Relaxed crystal structures

Cs2NiO3 (Cmc21), relaxed in r2SCAN+rVV10:
{"group": "Cmc2_1", "cell": {"a": 13.29, "b": 6.672, "c": 5.935}, "sites": [["Cs", "8b", 0.1531, 0.2716, 0.02], ["Ni", "4a", 0, 0.1655, 0.5239], ["O", "8b", 0.1155, 0.2881, 0.5085], ["O", "4a", 0, 0.0438, 0.8126]]}

Cs3NiO4 (Imm2), relaxed in r2SCAN+rVV10:
{"group": "Imm2", "cell": {"a": 6.171, "b": 8.762, "c": 6.736}, "sites": [["Cs", "2a", 0, 0, 0], ["Cs", "4d", 0, 0.239, 0.4718], ["Ni", "2b", 0, 0.5, 0.023], ["O", "4c", 0.2693, 0, 0.6761], ["O", "4d", 0, 0.3329, 0.8772]]}

K2NiO3 (Cmcm), relaxed in r2SCAN+rVV10:
{"group": "Cmcm", "cell": {"a": 11.963, "b": 6.143, "c": 5.615}, "sites": [["K", "8g", 0.1489, 0.2513, 0.25], ["Ni", "4c", 0, 0.8044, 0.25], ["O", "4a", 0, 0, 0], ["O", "8g", 0.1299, 0.6835, 0.25]]}

Cs3Ni2O5 (Cm), relaxed in r2SCAN+rVV10:
{"group": "Cm", "cell": {"a": 9.977, "b": 5.758, "c": 8.062, "beta": 90.24}, "sites": [["Cs", "2a", 0, 0, 0], ["Cs", "2a", 0.6666, 0, 0.242], ["Cs", "2a", 0.3367, 0, 0.5794], ["Ni", "2a", 0.3353, 0, -0.0023], ["Ni", "2a", 0.6693, 0, 0.8113], ["O", "2a", 0.3395, 0, 0.212], ["O", "2a", 0.6592, 0, 0.598], ["O", "2a", 0.5005, 0, 0.9015], ["O", "4b", 0.2486, 0.2501, -0.0957]]}

Ba3NiO5 (I4/mcm), relaxed in r2SCAN+rVV10:
{"group": "I4/mcm", "cell": {"a": 7.218, "c": 11.559}, "sites": [["Ba", "4a", 0, 0, 0.25], ["Ba", "8h", 0.6738, 0.1738, 0], ["Ni", "4b", 0, 0.5, 0.25], ["O", "4c", 0, 0, 0], ["O", "16l", 0.1396, 0.6396, 0.1545]]}

K2NiO3 (Cmcm), relaxed in r2SCAN+rVV10:
{"group": "Cmcm", "cell": {"a": 9.686, "b": 6.754, "c": 5.309}, "sites": [["K", "8g", 0.1621, 0.6434, 0.25], ["Ni", "4c", 0, 0.0475, 0.25], ["O", "8e", 0.1261, 0, 0], ["O", "4c", 0, 0.314, 0.25]]}

Cs2NiO3 (C2/m), relaxed in r2SCAN+rVV10:
{"group": "C2/m", "cell": {"a": 12.001, "b": 6.178, "c": 8.464, "beta": 125.87}, "sites": [["Cs", "4i", 0.1918, 0, 0.808], ["Cs", "4i", 0.4353, 0, 0.6665], ["Ni", "4i", 0.1208, 0, 0.1859], ["O", "4i", 0.2791, 0, 0.2239], ["O", "4i", 0.1166, 0, 0.3868], ["O", "4g", 0, 0.2097, 0]]}

K2NiO3 (C2/c), relaxed in r2SCAN:
{"group": "C2/c", "cell": {"a": 9.712, "b": 7.008, "c": 5.254, "beta": 94.64}, "sites": [["K", "8f", 0.159, 0.1482, 0.213], ["Ni", "4e", 0, 0.5709, 0.25], ["O", "4e", 0, 0.8284, 0.25], ["O", "8f", 0.121, 0.4568, 0.4929]]}
